Relaxed point defects in NiBiKO3 (P21/m)

Each is one defect in a periodic cell, named by the atoms that it adds and removes. Nearby atoms may have rearranged, and its site needn't be the most stable one. Unless it was free, the lattice is the bulk crystal's, which may come from another functional.

O in place of one Bi atom (Bi7K8Ni8O25, charge -4, atomic moments summing to 1 μB), loosely relaxed in r2SCAN+rVV10:
48
Lattice="-6.1488 0 -7.512 6.9662 -6.9725 -0.1362 -6.9662 -6.9725 0.1362" pbc="T T T"
O -1.9 -8.688 -7.466
Ni -2.659 -3.46 -7.52
Ni -6.129 -7 -7.417
Ni -2.683 -6.913 -7.41
O -6.868 -5.184 -7.414
O -3.477 -5.184 -7.379
Ni -9.439 -3.559 -7.41
O 0.929 -6.966 -6.338
O -5.817 -10.751 -5.823
O -2.055 -10.748 -5.767
O -5.586 -3.61 -5.793
O -8.906 -6.776 -5.727
O -5.56 -6.73 -5.667
O -2.408 -3.553 -5.679
O -2.303 -6.706 -5.605
K -3.965 -8.95 -5.442
Bi -0.119 -5.433 -5.429
Bi -7.47 -5.24 -5.35
K -4.07 -1.346 -5.386
K -0.486 -8.751 -5.251
Bi -3.921 -5.109 -5.281
K -7.44 -8.816 -5.197
O 1.082 -7.008 -3.837
K -2.238 -12.262 -2.426
K -2.052 -5.271 -2.345
Bi -5.548 -8.658 -2.238
Bi 1.305 -8.448 -2.244
O -7.048 -7.039 -2.201
Bi -2.153 -8.766 -2.134
K 1.308 -5.144 -2.106
K -5.5 -4.969 -2.091
O -0.583 -10.239 -1.915
O -0.476 -3.206 -1.882
Bi -2.131 -1.655 -1.904
O -3.951 -7.219 -1.758
O -3.585 -3.214 -1.767
O -3.847 -10.253 -1.722
O 2.999 -7.133 -1.686
O -0.56 -7.258 -1.635
Ni -7.073 -6.94 -0.285
O 0.837 -1.689 -0.347
O -3.761 -5.233 -0.195
O -0.925 -12.21 -0.12
Ni -0.094 -10.484 -0.094
Ni 0.058 -3.424 -0.069
O -2.635 -8.721 -0.03
O 0.74 -8.743 -0.05
Ni -3.342 -6.935 0.048

K in place of one O atom (Bi8K9Ni8O23, charge +1), loosely relaxed in r2SCAN+rVV10:
48
Lattice="-6.1488 0 -7.512 6.9662 -6.9725 -0.1362 -6.9662 -6.9725 0.1362" pbc="T T T"
O -6.962 -12.215 -7.458
O -3.551 -5.184 -7.527
Ni -6.115 -3.365 -7.462
Ni -6.023 -13.832 -7.437
Ni -6.251 -6.894 -7.367
O -6.961 -5.087 -7.41
Ni -6.289 -10.47 -7.336
O -5.722 -8.682 -7.029
O -2.428 -10.701 -5.963
O -2.401 -6.802 -5.91
O -2.085 -3.816 -5.861
Bi -4.16 -12.363 -5.755
O -9.078 -6.699 -5.773
K -0.743 -8.792 -5.691
O -5.647 -3.584 -5.665
O -5.831 -10.843 -5.564
O -5.815 -6.58 -5.578
Bi -0.65 -5.383 -5.577
K -3.644 -1.824 -5.524
Bi -4.091 -5.196 -5.427
Bi -7.622 -5.134 -5.377
K -4.057 -8.781 -5.059
K -7.427 -8.705 -5.121
K 1.26 -7.574 -3.943
K -2.134 -12.135 -2.288
K -2.03 -5.27 -2.273
K -5.667 -5.16 -2.283
Bi -2.076 -1.673 -2.256
K 1.261 -5.076 -2.171
Bi -2.004 -8.712 -2.097
O 3.105 -7.069 -2.08
Bi -5.604 -8.624 -1.988
O -3.647 -3.342 -2.006
O -3.913 -10.167 -1.754
O -3.848 -7.21 -1.829
O -7.398 -7.176 -1.668
O -0.365 -7.235 -1.696
O -0.455 -3.128 -1.734
O -0.43 -10.185 -1.645
Bi 1.581 -8.861 -1.324
O 4.192 -8.661 -0.351
Ni 3.386 -6.919 -0.213
Ni -3.377 -6.959 -0.064
O -4.214 -5.223 -0.111
Ni -3.459 -3.503 -0.143
Ni -3.431 -10.478 0.001
O -2.608 -8.728 -0.042
O 0.908 -1.638 -0.019

K in place of one O atom (Bi8K9Ni8O23, charge +3), loosely relaxed in r2SCAN+rVV10:
48
Lattice="-6.1488 0 -7.512 6.9662 -6.9725 -0.1362 -6.9662 -6.9725 0.1362" pbc="T T T"
Ni 0.773 -6.955 -7.625
Ni -6.182 -10.472 -7.494
O -3.672 -5.225 -7.488
O -7.015 -12.198 -7.41
Ni -2.392 -9.831 -7.336
Ni -9.315 -7.609 -7.19
O -2.612 -10.857 -5.866
O -2.286 -6.706 -5.793
O 1.315 -6.679 -5.831
O -9.624 -6.559 -5.759
O -2.283 -3.762 -5.799
O -5.634 -10.77 -5.705
O -5.837 -6.71 -5.726
O -5.86 -3.769 -5.723
Bi -7.688 -5.247 -5.576
Bi -0.653 -5.235 -5.497
Bi -4.133 -5.238 -5.444
K -0.424 -8.637 -5.284
K -4.092 -8.65 -5.219
K -4.095 -1.823 -5.23
K -7.374 -8.816 -5.136
Bi -4.219 -12.212 -4.903
K -6.066 -5.216 -2.82
K -2.177 -5.222 -2.316
Bi -2.042 -8.837 -2.21
Bi -2.044 -1.602 -2.208
K -2.223 -12.19 -2.143
Bi 1.43 -8.7 -2.059
K 1.1 -5.222 -2.144
Bi -5.534 -8.711 -1.913
O 2.968 -7.121 -1.875
O -0.413 -10.281 -1.8
O -0.492 -7.317 -1.83
O -0.491 -3.125 -1.829
O -3.996 -10.286 -1.744
O -7.385 -7.131 -1.658
O -3.703 -7.379 -1.418
O -3.715 -3.077 -1.438
K -4.696 -5.239 -0.314
O 4.578 -8.297 -0.243
O -2.363 -9.146 -0.114
Ni 3.457 -6.85 -0.098
O -0.928 -5.226 -0.065
Ni 3.46 -3.606 -0.101
O 0.779 -8.727 -0.027
Ni -0.12 -7.026 -0.016
Ni -0.122 -3.434 -0.017
O 0.77 -1.73 -0.022

K in place of one O atom (Bi8K9Ni8O23, charge +2, atomic moments summing to 2.9 μB), loosely relaxed in r2SCAN+rVV10:
48
Lattice="-6.1488 0 -7.512 6.9662 -6.9725 -0.1362 -6.9662 -6.9725 0.1362" pbc="T T T"
Ni 0.764 -6.945 -7.603
Ni -2.238 -10.051 -7.511
O -3.689 -5.203 -7.471
Ni -6.303 -3.424 -7.508
O -7.009 -12.181 -7.399
Ni -9.259 -7.528 -7.125
O -2.533 -10.87 -5.894
O -2.272 -6.673 -5.78
O 1.264 -6.677 -5.777
O -2.289 -3.742 -5.768
O -5.591 -10.752 -5.734
O -5.774 -6.743 -5.73
O -5.912 -3.795 -5.693
O -9.732 -6.614 -5.606
Bi -7.694 -5.366 -5.579
Bi -0.649 -5.22 -5.486
Bi -4.136 -5.226 -5.428
K -3.986 -8.679 -5.324
K -0.497 -8.671 -5.28
K -4.134 -1.843 -5.219
K -7.347 -8.839 -5.122
Bi -4.223 -12.205 -4.879
K -6.013 -5.18 -2.832
K -2.203 -5.229 -2.353
Bi -2.062 -8.8 -2.156
Bi -2.044 -1.538 -2.195
K -2.208 -12.153 -2.13
Bi 1.415 -8.707 -2.133
K 1.083 -5.193 -2.118
Bi -5.514 -8.67 -1.913
O 2.963 -7.107 -1.86
O -0.375 -10.266 -1.84
O -0.507 -7.289 -1.84
O -0.553 -3.111 -1.801
O -3.999 -10.263 -1.708
O -7.373 -7.092 -1.662
O -3.867 -3.201 -1.566
O -3.765 -7.319 -1.48
K -4.778 -5.301 -0.267
O 4.557 -8.3 -0.222
O -2.291 -9.152 -0.087
O 0.843 -8.735 -0.081
Ni 3.453 -6.822 -0.09
O -0.927 -5.19 -0.074
Ni 3.468 -3.588 -0.073
Ni -0.003 -10.457 -0.005
Ni -0.096 -7.036 -0.031
O 0.762 -1.713 -0.017

K in place of one Ni atom (Bi8K9Ni7O24, charge -1), loosely relaxed in r2SCAN+rVV10:
48
Lattice="-6.1488 0 -7.512 6.9662 -6.9725 -0.1362 -6.9662 -6.9725 0.1362" pbc="T T T"
K 0.8 -6.991 -7.645
O -3.43 -5.281 -7.518
Ni -6.154 -10.248 -7.436
Ni -9.757 -6.958 -7.406
O -7.111 -5.328 -7.404
O -7.238 -11.715 -7.26
O -10.599 -5.214 -7.261
O -1.964 -6.718 -5.859
O -2.079 -10.655 -5.832
O -5.669 -3.83 -5.771
O -5.618 -10.539 -5.66
O -5.7 -6.755 -5.726
O -2.404 -3.632 -5.724
O -9.238 -6.699 -5.626
Bi -4.004 -5.235 -5.459
K -0.376 -8.734 -5.373
K -3.84 -8.627 -5.377
Bi -0.575 -5.049 -5.364
K -4.06 -1.679 -5.377
Bi -4.019 -12.051 -5.266
Bi -7.526 -5.272 -5.329
K -7.506 -8.657 -5.204
O 1.271 -6.494 -5.193
O -7.419 -7.457 -2.324
K 1.36 -5.288 -2.32
Bi -2.137 -1.899 -2.259
Bi -5.567 -8.901 -2.16
Bi 1.378 -8.675 -2.197
K -2.086 -12.268 -2.143
Bi -2.144 -8.709 -2.065
K -2.308 -5.318 -2.148
K -5.78 -5.217 -2.125
O 3.09 -7.247 -1.899
O -0.529 -3.403 -1.864
O -3.738 -10.316 -1.802
O -0.48 -10.114 -1.752
O -0.448 -7.188 -1.796
O -4.18 -7.229 -1.667
O -4.073 -3.295 -1.688
O 4.453 -8.735 -0.26
O 1.104 -2.24 -0.265
O 0.962 -8.616 -0.119
Ni 3.608 -6.991 -0.119
Ni 0.007 -3.696 -0.088
O -2.716 -8.665 -0.006
Ni 0 -6.972 -0.005
Ni -3.484 -10.459 0.062
Ni -3.483 -3.488 0.063

K in place of one Bi atom (Bi7K9Ni8O24, charge -2), loosely relaxed in r2SCAN+rVV10:
48
Lattice="-6.1488 0 -7.512 6.9662 -6.9725 -0.1362 -6.9662 -6.9725 0.1362" pbc="T T T"
Ni 0.751 -6.962 -7.624
Ni -6.219 -10.474 -7.489
Ni -6.115 -6.987 -7.499
O -3.558 -5.229 -7.482
Ni -6.115 -3.469 -7.499
O -7.043 -12.203 -7.421
O -6.886 -5.227 -7.412
O -2.011 -10.688 -5.855
O 1.002 -6.829 -5.793
O -2.261 -6.73 -5.798
O -2.255 -3.743 -5.796
O -5.965 -10.618 -5.66
O -8.973 -6.754 -5.726
O -5.587 -6.778 -5.729
O -5.589 -3.695 -5.729
K -3.949 -8.864 -5.426
Bi -7.514 -5.236 -5.353
Bi -3.999 -5.237 -5.38
Bi -0.462 -5.239 -5.437
K -3.948 -1.606 -5.429
K -0.517 -8.747 -5.319
K -4.005 -12.209 -5.248
K -7.482 -8.693 -5.187
K -2.189 -12.197 -2.174
Bi 1.351 -8.725 -2.165
K -2.222 -5.224 -2.161
K 1.206 -5.223 -2.207
Bi -2.132 -8.729 -2.082
Bi -2.129 -1.711 -2.082
Bi -5.615 -8.693 -2.034
K -5.647 -5.222 -2.044
O 2.974 -7.166 -1.901
O -3.993 -10.253 -1.759
O -0.463 -10.243 -1.82
O -3.95 -7.256 -1.764
O -0.503 -7.219 -1.779
O -3.939 -3.189 -1.764
O -0.504 -3.225 -1.778
O -7.42 -7.175 -1.679
O 4.309 -8.652 -0.167
O 0.811 -8.749 -0.104
Ni 3.445 -6.935 -0.078
O -4.042 -5.228 -0.077
Ni 3.449 -3.522 -0.076
O 0.815 -1.713 -0.107
O -2.656 -8.78 -0.031
Ni -3.38 -6.934 0.03
Ni -3.379 -3.523 0.032

K in place of one Bi atom (Bi7K9Ni8O24, charge -1, atomic moments summing to 1 μB), loosely relaxed in r2SCAN+rVV10:
48
Lattice="-6.1488 0 -7.512 6.9662 -6.9725 -0.1362 -6.9662 -6.9725 0.1362" pbc="T T T"
Ni 0.75 -6.965 -7.635
Ni -6.219 -10.469 -7.502
Ni -6.134 -6.987 -7.507
O -3.53 -5.229 -7.487
Ni -6.133 -3.47 -7.507
O -7.037 -12.203 -7.417
O -6.914 -5.228 -7.434
O -2.021 -10.688 -5.853
O 1.017 -6.816 -5.811
O -2.264 -6.74 -5.796
O -2.261 -3.731 -5.794
O -5.948 -10.631 -5.68
O -8.984 -6.756 -5.721
O -5.613 -6.757 -5.74
O -5.613 -3.714 -5.741
K -3.977 -8.839 -5.395
Bi -7.485 -5.235 -5.373
Bi -3.975 -5.236 -5.377
Bi -0.46 -5.236 -5.419
K -3.977 -1.631 -5.395
K -0.515 -8.738 -5.306
K -3.991 -12.209 -5.192
K -7.478 -8.705 -5.174
K -2.196 -5.224 -2.255
K -2.194 -12.198 -2.168
Bi 1.34 -8.71 -2.154
K 1.204 -5.222 -2.195
Bi -2.146 -8.746 -2.096
K -5.655 -5.221 -2.062
Bi -2.145 -1.699 -2.093
Bi -5.626 -8.707 -2.025
O 2.981 -7.172 -1.89
O -0.473 -10.236 -1.825
O -0.526 -7.232 -1.781
O -0.525 -3.211 -1.78
O -3.985 -10.247 -1.748
O -3.952 -7.254 -1.739
O -7.43 -7.182 -1.684
O -3.943 -3.192 -1.74
O 4.307 -8.683 -0.158
O 0.81 -8.743 -0.098
Ni 3.456 -6.944 -0.073
O -3.884 -5.228 -0.143
Ni 3.457 -3.513 -0.071
O 0.813 -1.718 -0.1
O -2.659 -8.748 -0.025
Ni -3.384 -6.94 0.049
Ni -3.383 -3.517 0.05

Ni in place of one O atom (Bi8K8Ni9O23, charge -2), loosely relaxed in r2SCAN+rVV10:
48
Lattice="-6.1488 0 -7.512 6.9662 -6.9725 -0.1362 -6.9662 -6.9725 0.1362" pbc="T T T"
Ni -6.16 -6.987 -7.471
Ni -2.718 -6.97 -7.544
O -5.282 -1.711 -7.524
Ni -6.036 -13.862 -7.359
O -6.897 -12.176 -7.412
O -6.964 -5.205 -7.386
O -3.559 -5.245 -7.439
Ni -6.141 -3.457 -7.448
O -2.163 -10.731 -5.84
O -2.289 -3.751 -5.786
O -5.715 -10.668 -5.719
O -9.08 -6.754 -5.716
O -5.676 -6.753 -5.67
O -2.267 -6.751 -5.734
O -5.652 -3.723 -5.669
Bi -4.109 -12.278 -5.588
K -0.599 -8.811 -5.46
K -3.961 -8.782 -5.357
Bi -0.513 -5.273 -5.446
K -3.828 -1.779 -5.383
K -7.447 -8.753 -5.279
Bi -7.533 -5.246 -5.334
Bi -4.02 -5.245 -5.35
Ni 1.213 -6.899 -4.727
Bi 1.32 -8.588 -2.293
K -2.166 -5.234 -2.183
K -2.24 -12.227 -2.149
Bi -2.154 -8.745 -2.114
K 1.22 -5.17 -2.145
K -5.686 -5.127 -2.09
Bi -2.137 -1.686 -2.109
Bi -5.673 -8.66 -1.986
O -0.564 -10.213 -1.793
O -3.976 -7.208 -1.767
O 2.977 -7.168 -1.816
O -3.799 -3.188 -1.829
O -3.997 -10.219 -1.726
O -0.513 -7.224 -1.738
O -0.513 -3.183 -1.719
O -7.385 -7.178 -1.617
O 4.325 -8.655 -0.179
O 0.81 -8.679 -0.105
Ni 3.432 -3.514 -0.069
Ni -0.009 -10.404 -0.005
O -2.678 -8.758 -0.041
Ni -3.425 -6.969 0.003
O -4.139 -5.207 -0.012
Ni -3.404 -3.468 -0.01

Ni in place of one O atom (Bi8K8Ni9O23, charge -1, atomic moments summing to 0.9 μB), loosely relaxed in r2SCAN+rVV10:
48
Lattice="-6.1488 0 -7.512 6.9662 -6.9725 -0.1362 -6.9662 -6.9725 0.1362" pbc="T T T"
Ni -2.715 -6.952 -7.568
Ni -6.134 -10.411 -7.508
Ni -6.144 -6.974 -7.491
Ni 0.889 -6.937 -7.498
O -3.549 -5.226 -7.469
Ni -6.14 -3.48 -7.455
O -5.29 -1.744 -7.522
O -6.9 -12.174 -7.396
O -6.97 -5.222 -7.393
O -2.153 -10.733 -5.858
O -2.236 -6.726 -5.773
O -2.251 -3.75 -5.81
O -5.669 -10.665 -5.72
O -9.1 -6.742 -5.688
O -5.669 -6.746 -5.691
O -5.65 -3.736 -5.676
Bi -4.034 -12.199 -5.475
K -0.614 -8.822 -5.453
Bi -0.521 -5.241 -5.46
Bi -4.011 -5.244 -5.373
K -3.803 -1.811 -5.366
K -7.425 -8.742 -5.272
K -3.942 -8.742 -5.335
Bi -7.507 -5.256 -5.335
Ni 1.231 -6.921 -4.953
Bi 1.336 -8.617 -2.22
K -2.206 -5.222 -2.161
K 1.236 -5.168 -2.215
K -2.204 -12.212 -2.136
Bi -2.147 -8.721 -2.093
K -5.716 -5.183 -2.094
Bi -2.129 -1.693 -2.086
Bi -5.663 -8.672 -1.972
O -0.506 -10.191 -1.793
O -0.495 -7.201 -1.759
O 2.971 -7.16 -1.845
O -3.936 -3.196 -1.799
O -3.963 -10.211 -1.738
O -3.981 -7.205 -1.738
O -0.528 -3.206 -1.718
O -7.419 -7.205 -1.615
O 4.275 -8.672 -0.173
O 0.839 -8.681 -0.101
Ni 3.452 -3.504 -0.081
O -2.673 -8.733 -0.026
Ni -3.466 -6.968 0.041
Ni -3.479 -3.473 0.008
O -4.251 -5.22 0.071

Ni in place of one K atom (Bi8K7Ni9O24, charge +1, atomic moments summing to 1.9 μB), loosely relaxed in r2SCAN+rVV10:
48
Lattice="-6.1488 0 -7.512 6.9662 -6.9725 -0.1362 -6.9662 -6.9725 0.1362" pbc="T T T"
Ni -2.656 -7.005 -7.571
O -6.991 -12.252 -7.489
Ni -2.658 -10.401 -7.525
Ni -6.138 -3.495 -7.502
Ni -2.632 -3.496 -7.54
Ni -9.648 -6.961 -7.404
O -6.934 -5.256 -7.41
O -3.441 -5.242 -7.429
O -10.452 -5.17 -7.323
Ni -4.068 -8.248 -6.239
O 1.384 -6.713 -5.89
O -2.1 -10.694 -5.765
O -5.458 -6.876 -5.781
O -2.114 -3.774 -5.766
O -5.793 -10.741 -5.703
O -2.593 -7.071 -5.697
O -5.659 -3.76 -5.718
O -9.181 -6.702 -5.614
Bi -0.451 -5.238 -5.542
Bi -3.999 -12.166 -5.405
Bi -7.508 -5.215 -5.356
Bi -3.989 -5.233 -5.354
K -3.921 -1.76 -5.356
K -0.489 -8.682 -5.341
K -7.404 -8.681 -5.22
K -2.191 -12.176 -2.256
Bi 1.323 -8.72 -2.182
K 1.292 -5.24 -2.193
Bi -2.193 -8.699 -2.084
K -5.695 -5.248 -2.079
K -2.229 -5.221 -2.134
Bi -2.114 -1.76 -2.124
Bi -5.592 -8.74 -2.023
O 3.069 -7.204 -1.86
O -0.444 -10.194 -1.804
O -0.499 -7.229 -1.769
O -0.478 -3.258 -1.774
O -3.958 -10.229 -1.663
O -7.472 -7.249 -1.653
O -3.973 -7.211 -1.673
O -4.016 -3.196 -1.641
O 4.371 -8.714 -0.159
O 0.782 -8.772 -0.05
O 0.833 -1.767 -0.086
Ni -0.05 -10.495 -0.01
O -2.658 -8.709 0.017
Ni -0.003 -6.991 -0.001
Ni 0.019 -0.037 -0.014

Ni in place of one Bi atom (Bi7K8Ni9O24, charge -1, atomic moments summing to 1.9 μB), loosely relaxed in r2SCAN+rVV10:
48
Lattice="-6.1488 0 -7.512 6.9662 -6.9725 -0.1362 -6.9662 -6.9725 0.1362" pbc="T T T"
Ni -2.682 -6.969 -7.567
Ni -2.679 -3.492 -7.567
Ni -6.103 -13.906 -7.499
Ni -6.103 -10.505 -7.503
Ni -6.151 -6.959 -7.481
O -3.509 -5.23 -7.486
Ni -6.151 -3.497 -7.482
O -6.969 -12.206 -7.445
O -6.998 -5.227 -7.412
Ni -4.122 -12.208 -5.905
O 1.377 -6.624 -5.856
O -2.371 -10.802 -5.845
O -2.155 -6.736 -5.795
O -2.152 -3.74 -5.795
O -5.594 -10.819 -5.724
O -5.65 -6.741 -5.701
O -9.335 -6.641 -5.713
O -5.649 -3.731 -5.703
K -0.468 -8.735 -5.465
Bi -0.427 -5.237 -5.469
Bi -7.73 -5.235 -5.403
Bi -4.031 -5.237 -5.413
K -3.95 -8.798 -5.324
K -7.435 -8.709 -5.328
K -3.947 -1.673 -5.322
K 1.265 -5.224 -2.304
K -2.257 -12.198 -2.192
Bi 1.316 -8.697 -2.157
K -5.744 -5.226 -2.249
K -2.241 -5.227 -2.214
Bi -2.148 -8.714 -2.066
Bi -2.147 -1.734 -2.06
Bi -5.65 -8.728 -2.019
O 2.964 -7.203 -1.853
O -0.497 -10.222 -1.77
O -3.993 -7.23 -1.813
O -0.517 -7.198 -1.759
O -3.986 -3.223 -1.811
O -0.517 -3.25 -1.758
O -4.006 -10.22 -1.709
O -7.458 -7.204 -1.628
O 4.248 -8.732 -0.154
O 0.834 -8.72 -0.079
O -4.304 -5.229 -0.09
O 0.837 -1.741 -0.077
O -2.715 -8.703 -0.018
Ni -3.551 -6.926 -0.015
Ni -3.55 -3.534 -0.013

Ni in place of one Bi atom (Bi7K8Ni9O24, charge -2, atomic moments summing to 2.9 μB), loosely relaxed in r2SCAN+rVV10:
48
Lattice="-6.1488 0 -7.512 6.9662 -6.9725 -0.1362 -6.9662 -6.9725 0.1362" pbc="T T T"
Ni -2.662 -6.942 -7.579
Ni 0.74 -6.901 -7.605
Ni -6.117 -6.983 -7.497
O -3.536 -5.23 -7.477
Ni -6.121 -3.536 -7.502
O -7.221 -12.092 -7.39
Ni -9.601 -6.938 -7.442
O -6.948 -5.269 -7.392
Ni -4.588 -12.455 -6.375
O -5.718 -10.843 -5.792
O -2.049 -10.656 -5.82
O -2.195 -6.741 -5.784
O -2.308 -3.663 -5.768
O -9.072 -6.778 -5.678
O -5.591 -6.795 -5.724
O 1.087 -6.661 -5.651
O -5.617 -3.734 -5.71
K -3.945 -8.912 -5.371
K -0.43 -8.725 -5.371
Bi -7.636 -5.247 -5.357
Bi -4.033 -5.243 -5.387
Bi -0.567 -5.175 -5.396
K -7.396 -8.743 -5.295
K -3.99 -1.588 -5.347
K 1.283 -5.221 -2.35
K -2.255 -12.207 -2.279
Bi -2.164 -8.707 -2.1
Bi 1.353 -8.695 -2.144
K -5.695 -5.194 -2.123
K -2.239 -5.23 -2.144
Bi -2.12 -1.735 -2.109
Bi -5.632 -8.708 -1.997
O 2.982 -7.191 -1.869
O -3.947 -10.234 -1.758
O -0.546 -10.21 -1.84
O -0.489 -7.202 -1.78
O -0.513 -3.265 -1.791
O -7.434 -7.195 -1.741
O -4.013 -7.208 -1.719
O -3.95 -3.188 -1.73
O 4.376 -8.643 -0.175
O 0.821 -8.753 -0.098
Ni 3.444 -3.488 -0.069
O 0.831 -1.808 -0.094
Ni -0.105 -10.472 -0.021
O -2.679 -8.728 -0.035
O -4.099 -5.171 -0.018
Ni -3.381 -3.464 0.064

Bi in place of one O atom (Bi9K8Ni8O23, charge +1, atomic moments summing to 1.9 μB), loosely relaxed in r2SCAN+rVV10:
48
Lattice="-6.1488 0 -7.512 6.9662 -6.9725 -0.1362 -6.9662 -6.9725 0.1362" pbc="T T T"
Ni 0.769 -6.921 -7.609
Ni -6.196 -10.509 -7.468
Ni -2.609 -6.946 -7.528
O -3.473 -5.222 -7.482
Ni -2.606 -3.504 -7.527
O -7.112 -12.202 -7.338
Ni -2.489 -10.277 -7.294
Ni -9.46 -7.169 -7.163
Bi -7.778 -5.241 -6.137
O 1.125 -6.771 -5.794
O -5.696 -6.713 -5.797
O -5.703 -3.761 -5.797
O -2.203 -6.73 -5.729
O -2.202 -3.737 -5.73
O -5.835 -10.674 -5.648
O -2.415 -10.629 -5.435
Bi -4.069 -5.235 -5.446
Bi -0.574 -5.235 -5.355
K -0.491 -8.786 -5.254
O -9.388 -6.827 -5.312
K -4.059 -8.654 -5.202
K -4.068 -1.817 -5.198
Bi -4.105 -12.208 -5.138
K -7.456 -8.658 -5.108
K -6.479 -5.209 -3.269
K -2.042 -5.227 -2.336
K 1.358 -5.219 -2.289
K -2.336 -12.193 -2.139
Bi -2.041 -8.758 -2.07
Bi 1.459 -8.808 -2.11
Bi -2.047 -1.686 -2.063
Bi -5.507 -8.607 -1.979
O -0.275 -7.35 -1.892
O -0.282 -3.094 -1.888
O -0.464 -10.312 -1.779
O 3.014 -7.266 -1.797
O -3.946 -10.144 -1.661
O -7.432 -7.106 -1.651
O -3.725 -7.153 -1.506
O -3.728 -3.311 -1.499
Bi -5 -5.232 -0.475
O -0.364 -5.227 -0.389
O 0.895 -8.834 -0.059
O 4.549 -8.541 -0.103
Ni 0.168 -7.026 -0.097
Ni 0.164 -3.429 -0.097
O 0.894 -1.624 -0.062
O -2.404 -8.89 0.03

Bi in place of one O atom (Bi9K8Ni8O23, charge -1), loosely relaxed in r2SCAN+rVV10:
48
Lattice="-6.1488 0 -7.512 6.9662 -6.9725 -0.1362 -6.9662 -6.9725 0.1362" pbc="T T T"
Ni 0.775 -6.91 -7.561
Ni -2.614 -6.909 -7.533
O -3.528 -5.22 -7.459
Ni -2.61 -3.539 -7.533
Ni -6.2 -10.517 -7.42
Ni -2.46 -10.286 -7.437
O -7.132 -12.204 -7.28
Ni -9.462 -7.15 -7.302
Bi -7.932 -5.249 -6.158
O -5.661 -6.739 -5.777
O -5.687 -3.749 -5.774
O 1.073 -6.793 -5.707
O -2.235 -6.732 -5.719
O -2.227 -3.735 -5.722
O -5.904 -10.654 -5.559
O -2.442 -10.592 -5.546
O -9.453 -6.876 -5.413
Bi -4.101 -5.241 -5.419
K -0.516 -8.806 -5.302
Bi -0.621 -5.231 -5.322
K -4.059 -8.685 -5.211
K -7.488 -8.623 -5.16
K -4.073 -1.819 -5.203
Bi -4.176 -12.236 -5.139
K -6.39 -5.202 -3.225
K -2.072 -5.228 -2.295
K 1.315 -5.216 -2.259
K -2.297 -12.193 -2.119
Bi -2.01 -8.816 -2.083
Bi 1.483 -8.809 -2.082
Bi -2.014 -1.618 -2.085
Bi -5.488 -8.601 -1.956
O -0.306 -7.355 -1.874
O -0.322 -3.087 -1.868
O -0.391 -10.355 -1.75
O 3.002 -7.212 -1.804
O -3.949 -10.19 -1.673
O -3.623 -7.274 -1.641
O -7.341 -7.054 -1.622
O -3.602 -3.179 -1.643
O -0.383 -5.227 -0.351
Bi -4.865 -5.216 -0.326
O 4.592 -8.453 -0.136
Ni 0.16 -7.023 -0.073
Ni 0.147 -3.434 -0.07
O -2.363 -8.971 0.002
O 0.895 -8.823 -0.04
O 0.893 -1.639 -0.044

Bi in place of one K atom (Bi9K7Ni8O24, charge +2), loosely relaxed in r2SCAN+rVV10:
48
Lattice="-6.1488 0 -7.512 6.9662 -6.9725 -0.1362 -6.9662 -6.9725 0.1362" pbc="T T T"
Ni 0.811 -6.977 -7.647
Ni -2.673 -3.493 -7.568
Ni -2.662 -10.443 -7.545
Ni -2.666 -7 -7.54
O -3.492 -5.257 -7.46
Ni -6.157 -3.493 -7.511
O -6.952 -12.178 -7.418
Ni -9.645 -6.971 -7.431
O -6.949 -5.265 -7.415
O -10.462 -5.207 -7.326
Bi -4.031 -8.721 -5.861
O 1.32 -6.713 -5.867
O -2.119 -10.698 -5.769
O -5.497 -10.519 -5.779
O -5.468 -6.935 -5.784
O -2.133 -6.762 -5.758
O -2.196 -3.757 -5.779
O -5.652 -3.768 -5.729
O -9.175 -6.72 -5.637
Bi -0.557 -5.247 -5.515
Bi -4.006 -12.263 -5.394
K -0.388 -8.724 -5.356
Bi -7.525 -5.232 -5.377
Bi -4.003 -5.184 -5.392
K -3.938 -1.753 -5.37
K -7.504 -8.72 -5.214
Bi 1.337 -8.712 -2.265
K -2.227 -12.185 -2.171
K -2.231 -5.24 -2.168
K 1.261 -5.213 -2.23
Bi -2.19 -8.71 -2.104
K -5.709 -5.242 -2.092
Bi -2.129 -1.741 -2.095
Bi -5.614 -8.712 -2.018
O -0.469 -10.19 -1.807
O -0.472 -7.234 -1.803
O 2.96 -7.238 -1.786
O -0.53 -3.241 -1.766
O -3.984 -10.212 -1.688
O -3.986 -7.215 -1.689
O -4.014 -3.213 -1.651
O -7.499 -7.217 -1.63
O 0.804 -8.721 -0.131
O 4.342 -8.721 -0.125
O 0.794 -1.751 -0.08
Ni -0.002 -10.45 -0.03
O -2.677 -8.719 -0.004
Ni 0.004 -6.991 -0.029

Bi in place of one K atom (Bi9K7Ni8O24, charge +1, atomic moments summing to 1 μB), loosely relaxed in r2SCAN+rVV10:
48
Lattice="-6.1488 0 -7.512 6.9662 -6.9725 -0.1362 -6.9662 -6.9725 0.1362" pbc="T T T"
Ni -2.647 -6.931 -7.563
Ni -2.666 -3.501 -7.564
Ni -2.665 -10.404 -7.513
Ni -6.181 -3.501 -7.492
Ni -6.151 -0.004 -7.511
O -6.963 -12.164 -7.409
Ni -9.651 -7.038 -7.401
O -7.003 -5.261 -7.381
O -3.534 -5.224 -7.45
O -10.486 -5.325 -7.304
Bi -3.994 -8.792 -5.924
O -5.505 -10.511 -5.786
O -5.455 -6.942 -5.822
O -2.12 -6.718 -5.772
O 1.266 -6.731 -5.829
O -2.212 -3.752 -5.761
O -5.676 -3.783 -5.7
O -2.105 -10.751 -5.638
O -9.184 -6.775 -5.587
Bi -0.545 -5.234 -5.504
Bi -3.996 -12.284 -5.409
K -0.422 -8.736 -5.359
Bi -4.013 -5.205 -5.37
Bi -7.529 -5.267 -5.321
K -3.969 -1.782 -5.341
K -7.483 -8.732 -5.204
Bi 1.362 -8.691 -2.29
K -2.198 -12.176 -2.198
K 1.237 -5.203 -2.232
Bi -2.179 -8.717 -2.133
K -5.658 -5.227 -2.079
K -2.283 -5.225 -2.127
Bi -2.128 -1.708 -2.105
Bi -5.615 -8.728 -2.024
O -0.444 -10.194 -1.848
O -0.534 -7.201 -1.815
O 2.96 -7.182 -1.817
O -4.009 -3.155 -1.751
O -0.554 -3.248 -1.755
O -3.967 -10.229 -1.692
O -3.978 -7.257 -1.683
O -7.425 -7.193 -1.67
O 0.802 -8.696 -0.173
O 4.422 -8.567 -0.16
Ni 0.003 -10.442 -0.054
O 0.807 -1.77 -0.085
O -2.617 -8.762 -0.022
Ni -0.03 -6.978 -0.043
